Relaxed surfaces of K3Sr2SbO6 (C2/m)

Miller indices refer to the conventional cell with roughly a = 6.2 Å, b = 10.7 Å, c = 6.6 Å, beta = 108.6°. A slab's termination, or an adsorbate's site, needn't be the most stable one. Unless it was free, the lattice is the bulk crystal's, which may come from another functional.

A (131) slab (12 K, 24 O, 4 Sb and 8 Sr atoms), relaxed in r2SCAN:
48
Lattice="8.1705 0 0 3.608 9.5767 0 0 0 24.198" pbc="T T F"
K 9.871 4.629 7.703
O 8.711 2.208 8.097
K 3.073 1.375 8.155
K 8.156 7.843 8.186
Sr 6.482 3.082 8.269
O 6.745 5.584 8.272
O 5.511 8.13 8.273
Sr 11.57 9.493 8.268
O 4.263 4.404 8.359
O 3.042 6.914 8.376
Sb 4.927 6.275 8.596
O 5.618 0.727 8.713
O 4.915 6.255 10.558
O 7.531 0.001 10.699
Sb 5.611 0.73 10.75
O 6.242 2.679 10.693
O 3.685 1.43 10.821
K 8.933 2.339 10.806
Sr 4.031 3.87 10.828
Sr 10.694 7.107 10.85
O 8.563 8.363 10.829
K 7.483 5.407 10.869
K 5.925 8.763 10.872
O 9.965 4.783 11.419
O 5.628 0.738 12.779
K 8.11 0.113 13.329
K 5.105 6.334 13.326
Sr 8.507 7.991 13.348
Sr 3.392 1.65 13.37
K 6.659 3.182 13.392
O 3.737 4.09 13.377
Sb 1.811 4.791 13.448
O 10.637 6.734 13.369
O 1.18 2.842 13.505
O 8.061 5.52 13.499
O 6.116 8.842 13.64
O 9.975 4.793 15.485
Sb 6.103 8.822 15.602
O 3.159 1.117 15.839
O 7.988 8.183 15.822
Sr 0.94 2.439 15.929
Sr 7.63 5.605 15.93
O 5.519 6.967 15.925
O 4.285 9.513 15.926
K 4.349 4.145 16.043
K 2.874 7.255 16.012
O 6.881 3.313 16.101
K 5.722 0.891 16.495

A (10-1) slab (12 K, 24 O, 4 Sb and 8 Sr atoms), relaxed in r2SCAN:
48
Lattice="7.3586 0 0 0 10.6028 0 0 0 24.2452" pbc="T T F"
K 1.64 5.301 7.802
O 3.712 0 8.077
K 1.714 1.694 8.179
K 1.714 8.909 8.179
Sr 5.311 1.754 8.276
O 3.928 3.888 8.296
O 3.928 6.715 8.296
Sr 5.311 8.849 8.276
O 6.695 3.912 8.388
O 6.695 6.691 8.388
Sb 5.272 5.301 8.614
O 7.084 0 8.737
O 5.298 5.301 10.573
O 5.669 1.487 10.714
O 5.669 9.116 10.714
K 3.41 0 10.807
Sb 7.083 0 10.769
O 1.149 1.482 10.848
O 1.149 9.121 10.848
K 3.298 3.515 10.898
Sr 7.1 3.528 10.865
K 3.298 7.087 10.898
Sr 7.1 7.074 10.865
O 1.401 5.301 11.445
O 7.05 0 12.8
K 5.153 1.786 13.347
K 5.153 8.817 13.347
Sr 1.351 1.773 13.38
O 7.302 3.82 13.397
K 5.042 5.301 13.438
O 7.302 6.783 13.397
Sr 1.351 8.83 13.38
O 2.783 3.814 13.532
Sb 1.368 5.301 13.476
O 2.783 6.789 13.532
O 3.154 0 13.672
O 1.368 5.301 15.508
Sb 3.179 0 15.631
O 1.756 1.389 15.857
O 4.523 1.414 15.95
O 1.756 9.213 15.857
O 4.523 9.189 15.95
Sr 3.141 3.547 15.969
Sr 3.141 7.055 15.969
K 6.738 3.607 16.066
K 6.738 6.996 16.066
O 4.739 5.301 16.168
K 6.812 0 16.443

A (001) slab (12 K, 24 O, 4 Sb and 8 Sr atoms), relaxed in r2SCAN:
48
Lattice="6.1225 0 0 -0.006 10.608 0 0 0 27.8329" pbc="T T F"
K 3.979 3.544 7.857
K 6.102 0.163 8.133
K 6.102 6.917 8.138
O 5.439 8.846 9.643
O 4.958 2.083 9.674
O 4.958 5.001 9.675
O 1.779 7.378 9.741
O 1.778 10.316 9.732
O 2.459 3.541 9.755
Sr 1.05 1.809 10.83
Sr 1.048 5.278 10.84
Sr 4.004 7.091 10.768
Sr 4.003 10.602 10.761
Sb 4.116 3.541 10.914
Sb 0.978 8.849 10.873
O 3.273 2.065 12.026
O 5.799 3.543 12.032
O 3.269 5.013 12.018
O 0.107 7.383 11.999
O 2.679 8.852 12.009
O 0.112 10.317 11.993
K 2.038 0.013 13.924
K 5.134 1.726 13.901
K 2.042 3.535 13.931
K 5.073 5.345 13.902
K 1.982 7.153 13.932
K 5.077 8.866 13.909
O 4.436 0.027 15.824
O 0.886 1.496 15.834
O 3.846 3.866 15.814
O 1.316 5.336 15.8
O 3.842 6.814 15.806
O 0.875 9.17 15.84
Sb 2.999 5.338 16.919
Sb 0.015 0.03 16.96
Sr 6.067 3.601 16.992
Sr 6.065 7.07 17.003
Sr 3.111 1.788 17.065
Sr 3.106 8.885 17.072
O 5.336 1.501 18.092
O 4.656 5.338 18.078
O 5.331 9.171 18.101
O 1.677 0.033 18.19
O 2.157 3.878 18.157
O 2.158 6.796 18.159
K 1.014 1.962 19.695
K 1.013 8.716 19.7
K 3.136 5.335 19.976
